Relaxed structures: Pnma LaYO3(100) on P63/mmc MoSe2(0001)

2 cells of LaYO3(100) on 10 of MoSe2(0001), with [001] along [1-100]; the film is strained by −2.3% and −2.5% in the plane and +2.0% along its normal. The learned potential PET-MAD placed the film on the substrate, for up to three pairs of terminations. DFT then relaxed up to 6 Å on each side of the interface, with the rest of the substrate held and the rest of the film rigid, and the same atoms of each slab alone.

The interface (24 La, 40 Mo, 72 O, 80 Se and 24 Y atoms), relaxed in r2SCAN+rVV10:
240
Lattice="0 5.733 0 -16.5498 0 0 0 0 56" pbc="T T F"
Se -14.89 0.955 6.601
Se -11.58 0.955 6.601
Se -8.27 0.955 6.601
Se -4.96 0.955 6.601
Se -1.65 0.955 6.601
Se -16.545 3.822 6.601
Se -13.235 3.822 6.601
Se -9.925 3.822 6.601
Se -6.615 3.822 6.601
Se -3.305 3.822 6.601
Mo -16.547 1.91 8.255
Mo -13.237 1.91 8.255
Mo -9.927 1.91 8.255
Mo -6.617 1.91 8.255
Mo -3.307 1.91 8.255
Mo -14.892 4.777 8.255
Mo -11.582 4.777 8.255
Mo -8.272 4.777 8.255
Mo -4.962 4.777 8.255
Mo -1.652 4.777 8.255
Se -14.892 0.954 9.904
Se -11.582 0.954 9.904
Se -8.273 0.954 9.904
Se -4.963 0.954 9.904
Se -1.653 0.954 9.904
Se -16.547 3.821 9.904
Se -13.237 3.821 9.904
Se -9.928 3.821 9.904
Se -6.617 3.821 9.904
Se -3.308 3.821 9.904
Se -13.24 1.911 13.189
Se -9.93 1.911 13.189
Se -6.62 1.911 13.189
Se -3.31 1.911 13.189
Se 0 1.911 13.189
Se -14.895 4.777 13.189
Se -11.585 4.777 13.189
Se -8.275 4.777 13.189
Se -4.965 4.777 13.189
Se -1.655 4.777 13.189
Mo -14.895 0.956 14.848
Mo -11.585 0.956 14.848
Mo -8.275 0.956 14.848
Mo -4.965 0.956 14.848
Mo -1.655 0.956 14.848
Mo -13.24 3.822 14.848
Mo -9.93 3.822 14.848
Mo -6.62 3.822 14.848
Mo -3.31 3.822 14.848
Mo 0 3.822 14.848
Se -13.24 1.911 16.508
Se -9.93 1.911 16.508
Se -6.62 1.911 16.508
Se -3.31 1.911 16.508
Se 0 1.911 16.508
Se -14.895 4.777 16.508
Se -11.585 4.777 16.508
Se -8.275 4.777 16.508
Se -4.965 4.777 16.508
Se -1.655 4.777 16.508
Se -14.895 0.956 19.752
Se -11.585 0.956 19.752
Se -8.275 0.956 19.752
Se -4.965 0.956 19.752
Se -1.655 0.956 19.752
Se -13.24 3.822 19.752
Se -9.93 3.822 19.752
Se -6.62 3.822 19.752
Se -3.31 3.822 19.752
Se 0 3.822 19.752
Mo -13.24 1.911 21.411
Mo -9.93 1.911 21.411
Mo -6.62 1.911 21.411
Mo -3.31 1.911 21.411
Mo 0 1.911 21.411
Mo -14.895 4.777 21.411
Mo -11.585 4.777 21.411
Mo -8.275 4.777 21.411
Mo -4.965 4.777 21.411
Mo -1.655 4.777 21.411
Se -14.895 0.956 23.071
Se -11.585 0.956 23.071
Se -8.275 0.956 23.071
Se -4.965 0.956 23.071
Se -1.655 0.956 23.071
Se -13.24 3.822 23.071
Se -9.93 3.822 23.071
Se -6.62 3.822 23.071
Se -3.31 3.822 23.071
Se 0 3.822 23.071
Se -13.236 1.849 26.274
Se -9.912 1.869 26.303
Se -6.61 1.895 26.349
Se -3.311 1.895 26.35
Se -0.01 1.87 26.305
Se -14.902 4.738 26.275
Se -11.57 4.737 26.274
Se -8.264 4.761 26.317
Se -1.657 4.761 26.318
Se -4.961 4.779 26.357
Mo -14.889 0.909 27.945
Mo -11.582 0.908 27.944
Mo -16.541 3.784 27.949
Mo -13.236 3.769 27.903
Mo -9.931 3.783 27.947
Mo -8.278 0.928 27.992
Mo -1.644 0.929 27.993
Mo -4.961 0.959 28.023
Mo -6.633 3.811 27.991
Mo -3.289 3.811 27.992
Se -16.514 1.88 29.618
Se -13.235 1.875 29.594
Se -9.957 1.879 29.617
Se -14.863 4.718 29.587
Se -11.607 4.718 29.585
Se -8.311 4.747 29.635
Se -1.611 4.748 29.637
Se -4.961 4.751 29.639
Se -6.642 1.913 29.66
Se -3.281 1.914 29.66
O -7.187 0.219 32.253
O -2.749 0.219 32.252
O -15.496 0.262 32.253
O -10.991 0.262 32.253
O -9.103 3.047 32.657
O -0.834 3.047 32.657
La -13.243 5.256 32.798
La -4.967 5.247 32.892
Y -7.13 2.24 33.084
Y -2.806 2.239 33.085
Y -15.408 2.253 33.106
Y -11.079 2.253 33.107
O -13.243 1.759 33.293
O -4.968 1.794 33.269
La -9.1 5.214 33.346
La -0.837 5.214 33.346
O -6.468 4.018 34.333
O -3.468 4.017 34.334
O -14.721 4.057 34.298
O -11.765 4.056 34.3
O -15.818 1.334 35.011
O -10.666 1.331 35.009
O -7.563 1.303 34.985
O -2.372 1.3 34.983
La -13.243 2.484 35.771
La -4.969 2.486 35.769
O -9.113 4.461 35.76
O -0.823 4.461 35.76
Y -15.31 5.209 36.149
Y -11.176 5.208 36.152
Y -7.048 5.205 36.158
Y -2.887 5.204 36.161
O -13.242 0.23 36.486
O -4.967 0.217 36.452
La -9.107 2.266 36.539
La -0.832 2.266 36.539
O -14.751 3.434 37.36
O -11.736 3.426 37.358
O -6.476 3.434 37.36
O -3.461 3.426 37.358
O -15.866 0.557 38.075
O -10.607 0.573 38.067
O -7.591 0.557 38.075
O -2.333 0.573 38.067
O -9.104 3.117 38.882
O -0.829 3.117 38.882
La -13.243 5.134 38.912
La -4.968 5.134 38.912
Y -15.308 2.362 39.264
Y -11.172 2.362 39.265
Y -7.033 2.362 39.264
Y -2.898 2.362 39.265
O -13.241 1.608 39.648
O -4.965 1.608 39.648
La -9.098 5.324 39.615
La -0.824 5.324 39.615
O -14.748 4.169 40.451
O -11.726 4.158 40.457
O -6.473 4.169 40.451
O -3.451 4.158 40.457
O -15.871 1.287 41.167
O -10.617 1.305 41.179
O -7.596 1.287 41.167
O -2.343 1.305 41.179
La -13.235 2.459 42.014
La -4.96 2.459 42.014
O -9.101 4.476 41.979
O -0.826 4.476 41.979
Y -15.308 5.229 42.361
Y -11.171 5.23 42.363
Y -7.033 5.229 42.361
Y -2.896 5.23 42.363
O -13.24 0.253 42.748
O -4.965 0.253 42.748
La -9.105 2.266 42.715
La -0.83 2.266 42.715
O -14.751 3.434 43.557
O -11.736 3.426 43.556
O -6.476 3.434 43.557
O -3.461 3.426 43.556
O -15.866 0.557 44.272
O -10.607 0.573 44.265
O -7.591 0.557 44.272
O -2.333 0.573 44.265
O -9.105 3.096 45.115
O -0.83 3.096 45.115
La -13.249 5.143 45.073
La -4.974 5.143 45.073
Y -15.304 2.34 45.48
Y -11.182 2.341 45.481
Y -7.029 2.34 45.48
Y -2.907 2.341 45.481
La -9.105 5.354 45.843
La -0.83 5.354 45.843
O -13.244 1.593 45.907
O -4.969 1.593 45.907
O -14.793 4.205 46.595
O -11.701 4.204 46.596
O -6.518 4.205 46.595
O -3.426 4.204 46.596
O -15.916 1.184 47.324
O -10.571 1.184 47.322
O -7.641 1.184 47.324
O -2.296 1.184 47.322
O -9.105 4.618 48.317
O -0.831 4.618 48.317
La -13.243 2.341 48.356
La -4.968 2.341 48.356
Y -15.213 5.097 48.488
Y -11.275 5.099 48.484
Y -6.938 5.097 48.488
Y -3 5.099 48.484
La -9.106 2.387 48.821
La -0.831 2.387 48.821
O -13.243 0.176 48.968
O -4.968 0.176 48.968
O -15.175 3.111 49.402
O -11.31 3.111 49.4
O -6.9 3.111 49.402
O -3.035 3.111 49.4

The strained slab of Pnma LaYO3(100) alone (24 La, 72 O and 24 Y atoms), relaxed in r2SCAN+rVV10:
120
Lattice="0 5.733 0 -16.5498 0 0 0 0 30.24" pbc="T T F"
O -15.456 0.226 6.547
O -11.031 0.226 6.545
O -7.181 0.226 6.547
O -2.757 0.226 6.545
O -9.105 3.023 6.944
O -0.831 3.023 6.944
La -13.242 5.245 7.148
La -4.968 5.245 7.148
Y -15.418 2.221 7.421
Y -11.068 2.22 7.421
Y -7.143 2.221 7.421
Y -2.793 2.22 7.421
O -13.243 1.788 7.55
O -4.968 1.788 7.55
La -9.107 5.194 7.603
La -0.832 5.194 7.603
O -14.727 4.024 8.622
O -11.756 4.024 8.623
O -6.452 4.024 8.622
O -3.482 4.024 8.623
O -15.826 1.308 9.316
O -10.658 1.304 9.313
O -7.551 1.308 9.316
O -2.383 1.304 9.313
O -9.105 4.442 10.047
O -0.83 4.442 10.047
La -13.243 2.476 10.075
La -4.968 2.476 10.075
Y -15.32 5.191 10.457
Y -11.164 5.19 10.46
Y -7.045 5.191 10.457
Y -2.889 5.19 10.46
O -13.241 0.21 10.772
O -4.967 0.21 10.772
La -9.106 2.254 10.85
La -0.831 2.254 10.85
O -14.75 3.421 11.665
O -11.735 3.413 11.664
O -6.475 3.421 11.665
O -3.46 3.413 11.664
O -15.865 0.544 12.38
O -7.59 0.544 12.38
O -10.607 0.56 12.373
O -2.332 0.56 12.373
O -9.103 3.104 13.187
O -0.828 3.104 13.187
La -13.242 5.12 13.217
La -4.967 5.12 13.217
Y -15.307 2.349 13.57
Y -11.172 2.348 13.571
Y -7.033 2.349 13.57
Y -2.897 2.348 13.571
La -9.098 5.311 13.921
La -0.823 5.311 13.921
O -13.24 1.594 13.954
O -4.965 1.594 13.954
O -11.725 4.144 14.763
O -3.45 4.144 14.763
O -14.748 4.155 14.757
O -6.473 4.155 14.757
O -15.871 1.273 15.473
O -10.617 1.291 15.485
O -7.596 1.273 15.473
O -2.342 1.291 15.485
La -13.235 2.446 16.319
La -4.96 2.446 16.319
O -9.101 4.462 16.285
O -0.826 4.462 16.285
Y -15.307 5.216 16.667
Y -11.17 5.216 16.669
Y -7.032 5.216 16.667
Y -2.895 5.216 16.669
La -9.104 2.253 17.02
La -0.83 2.253 17.02
O -13.239 0.239 17.054
O -4.964 0.239 17.054
O -14.75 3.421 17.863
O -11.735 3.413 17.862
O -6.475 3.421 17.863
O -3.46 3.413 17.862
O -15.865 0.544 18.578
O -7.59 0.544 18.578
O -10.607 0.56 18.57
O -2.332 0.56 18.57
O -9.105 3.082 19.421
O -0.83 3.082 19.421
La -13.248 5.13 19.379
La -4.973 5.13 19.379
Y -15.304 2.326 19.786
Y -11.182 2.327 19.787
Y -7.029 2.326 19.786
Y -2.907 2.327 19.787
La -9.104 5.34 20.149
La -0.829 5.34 20.149
O -13.243 1.579 20.212
O -4.968 1.579 20.212
O -14.792 4.191 20.901
O -11.7 4.191 20.901
O -6.517 4.191 20.901
O -3.425 4.191 20.901
O -15.916 1.17 21.63
O -10.57 1.17 21.628
O -7.641 1.17 21.63
O -2.295 1.17 21.628
O -9.105 4.605 22.623
O -0.83 4.605 22.623
La -13.243 2.327 22.661
La -4.968 2.327 22.661
Y -15.212 5.084 22.794
Y -11.274 5.086 22.79
Y -6.937 5.084 22.794
Y -2.999 5.086 22.79
La -9.105 2.374 23.127
La -0.83 2.374 23.127
O -13.242 0.163 23.274
O -4.967 0.163 23.274
O -15.175 3.098 23.708
O -11.309 3.098 23.706
O -6.9 3.098 23.708
O -3.034 3.098 23.706
